Relaxed point defects in ErNi2Si2 (I4/mmm)

Each is one defect in a periodic cell, named by the atoms that it adds and removes. Nearby atoms may have rearranged, and its site needn't be the most stable one. Unless it was free, the lattice is the bulk crystal's, which may come from another functional.

One interstitial H atom (Er2HNi4Si4), relaxed in r2SCAN with the lattice free:
11
Lattice="-0.0052 -0.0128 -9.4451 -1.9956 1.9663 -14.1661 3.921 3.9163 0.0075" pbc="T T T"
Ni -0.028 2.032 -16.584
Ni 1.94 3.977 -16.545
H -0.02 2.226 -13.414
Ni -0.02 2.015 -11.879
Ni 1.94 4.002 -11.873
Er -0.034 0.066 -9.536
Si 1.948 2.075 -8.292
Si -0.001 0.068 -5.98
Er 1.986 2.004 -4.805
Si 0.002 0.01 -3.574
Si 1.958 2.039 -1.267
